Relaxed structures from a DFT study of interstitial B in BN (F-43m)

They can include metastable forms, forms that only their symmetry keeps from distorting, and reference structures, such as a clean host or a free molecule. Many lattices were held, and may come from another functional. Learned potentials proposed many of the starting structures, and made any amorphous part.

A supercell with the defect (109 B and 108 N atoms, charge +3), relaxed in r2SCAN:
217
Lattice="0 10.8294 0 -10.8294 0 0 0 0 10.8294" pbc="T T T"
B -9.034 1.796 0.009
B -1.802 1.8 0.005
B -3.586 3.604 0.013
B -0.024 3.616 0.013
B -5.406 5.424 0.009
B -1.808 5.419 0.005
B -7.225 7.243 0.013
B -3.606 7.223 0.001
B -0.013 7.233 0.01
B -9.029 9.028 0.005
B -5.41 9.021 0.005
B -1.805 9.024 0.004
B -7.214 10.806 0.013
B -3.597 10.816 0.01
B -0.004 10.826 0.001
B -5.351 1.741 0.064
B -9.088 5.478 0.064
B -7.22 3.61 0.152
N -9.924 0.905 0.9
N -6.314 0.903 0.902
N -2.705 0.9 0.904
N -8.126 2.704 0.919
N -4.513 2.704 0.902
N -0.903 2.709 0.905
N -9.926 4.516 0.902
N -6.314 4.515 0.919
N -2.707 4.511 0.905
N -8.126 6.316 0.902
N -4.515 6.314 0.9
N -0.905 6.319 0.904
N -9.929 8.125 0.904
N -6.319 8.122 0.905
N -2.708 8.121 0.902
N -8.121 9.926 0.905
N -4.511 9.924 0.904
N -0.902 9.928 0.902
B -7.214 1.792 1.829
B -3.597 1.794 1.818
B -0.004 1.804 1.808
B -9.038 3.616 1.829
B -5.402 3.604 1.829
B -1.805 3.61 1.811
B -7.226 5.428 1.829
B -3.606 5.416 1.808
B -0.013 5.425 1.818
B -9.035 7.233 1.818
B -5.413 7.223 1.808
B -1.808 7.223 1.809
B -7.219 9.024 1.811
B -3.606 9.022 1.809
B -0.004 9.027 1.809
B -9.026 10.826 1.808
B -5.404 10.816 1.818
B -1.802 10.826 1.809
N -8.121 0.9 2.708
N -4.511 0.9 2.71
N -0.902 0.902 2.707
N -9.929 2.709 2.708
N -6.315 2.705 2.712
N -2.707 2.707 2.708
N -8.124 4.514 2.712
N -4.51 4.511 2.708
N -0.903 4.513 2.708
N -9.929 6.319 2.71
N -6.319 6.319 2.708
N -2.708 6.317 2.707
N -8.123 8.123 2.708
N -4.512 8.121 2.706
N -0.903 8.123 2.708
N -9.927 9.928 2.707
N -6.317 9.926 2.708
N -2.707 9.926 2.708
B -9.029 1.8 3.607
B -5.41 1.8 3.613
B -1.805 1.801 3.61
B -7.22 3.61 3.61
B -3.604 3.61 3.61
B -0.006 3.61 3.61
B -9.029 5.419 3.613
B -5.41 5.419 3.607
B -1.805 5.419 3.61
B -7.219 7.226 3.61
B -3.606 7.223 3.607
B -0.004 7.223 3.612
B -9.028 9.025 3.61
B -5.411 9.025 3.61
B -1.805 9.025 3.61
B -7.219 10.824 3.61
B -3.606 10.826 3.612
B -0.004 10.826 3.607
N -9.929 0.9 4.51
N -6.319 0.9 4.512
N -2.708 0.902 4.513
N -8.124 2.705 4.509
N -4.51 2.709 4.512
N -0.903 2.707 4.512
N -9.929 4.511 4.512
N -6.315 4.514 4.508
N -2.707 4.513 4.512
N -8.121 6.319 4.512
N -4.51 6.319 4.51
N -0.902 6.317 4.513
N -9.927 8.121 4.513
N -6.317 8.123 4.512
N -2.707 8.123 4.512
N -8.123 9.926 4.512
N -4.512 9.928 4.513
N -0.903 9.926 4.512
B -7.225 1.792 5.391
B -3.606 1.804 5.411
B -0.013 1.794 5.402
B -9.037 3.604 5.391
B -5.402 3.616 5.391
B -1.805 3.61 5.409
B -7.214 5.428 5.391
B -3.596 5.425 5.401
B -0.003 5.416 5.411
B -9.026 7.223 5.411
B -5.404 7.233 5.401
B -1.802 7.223 5.411
B -7.219 9.025 5.409
B -3.606 9.027 5.411
B -0.004 9.022 5.411
B -9.035 10.816 5.402
B -5.413 10.826 5.411
B -1.807 10.826 5.411
N -8.126 0.903 6.318
N -4.515 0.905 6.32
N -0.905 0.9 6.315
N -9.926 2.704 6.318
N -6.314 2.704 6.301
N -2.707 2.709 6.315
N -8.125 4.515 6.301
N -4.513 4.516 6.318
N -0.903 4.511 6.315
N -9.924 6.314 6.32
N -6.314 6.316 6.318
N -2.705 6.319 6.315
N -8.121 8.122 6.315
N -4.51 8.125 6.315
N -0.902 8.121 6.317
N -9.929 9.924 6.315
N -6.319 9.926 6.315
N -2.708 9.928 6.317
B -7.219 3.61 7.068
B -9.088 1.741 7.156
B -5.406 1.796 7.211
B -1.808 1.8 7.215
B -3.586 3.616 7.207
B -0.024 3.604 7.207
B -9.033 5.424 7.211
B -1.802 5.419 7.215
B -5.351 5.479 7.156
B -7.213 7.243 7.207
B -3.596 7.233 7.209
B -0.003 7.223 7.218
B -9.029 9.021 7.215
B -5.41 9.028 7.215
B -1.805 9.025 7.216
B -7.225 10.806 7.207
B -3.606 10.826 7.218
B -0.013 10.816 7.209
N -9.926 0.903 8.119
N -6.314 0.886 8.119
N -2.707 0.9 8.124
N -8.096 2.734 8.149
N -4.496 2.704 8.119
N -0.907 2.705 8.12
N -9.943 4.515 8.119
N -6.344 4.486 8.149
N -2.704 4.514 8.12
N -8.125 6.333 8.119
N -4.513 6.316 8.119
N -0.903 6.319 8.124
N -9.929 8.122 8.124
N -6.315 8.126 8.12
N -2.707 8.123 8.122
N -8.124 9.923 8.12
N -4.51 9.926 8.124
N -0.903 9.926 8.122
B -7.22 1.653 9.025
B -3.586 1.792 9.03
B -0.024 1.792 9.019
B -9.177 3.61 9.025
B -7.22 3.609 9.025
B -5.263 3.61 9.024
B -1.805 3.61 9.025
B -3.586 5.428 9.019
B -0.024 5.428 9.03
B -7.219 5.566 9.024
B -9.037 7.243 9.03
B -5.402 7.243 9.018
B -1.805 7.225 9.024
B -7.22 9.024 9.025
B -3.604 9.025 9.024
B -0.006 9.024 9.024
B -9.038 10.806 9.019
B -5.402 10.806 9.03
B -1.805 10.824 9.024
N -8.126 0.886 9.931
N -4.513 0.903 9.931
N -0.903 0.9 9.926
N -9.943 2.704 9.93
N -6.344 2.734 9.901
N -2.704 2.705 9.929
N -8.096 4.486 9.901
N -4.496 4.515 9.93
N -0.907 4.514 9.929
N -9.926 6.316 9.931
N -6.314 6.333 9.93
N -2.707 6.319 9.926
N -8.124 8.126 9.929
N -4.51 8.122 9.926
N -0.903 8.123 9.928
N -9.929 9.926 9.926
N -6.315 9.923 9.929
N -2.707 9.926 9.928
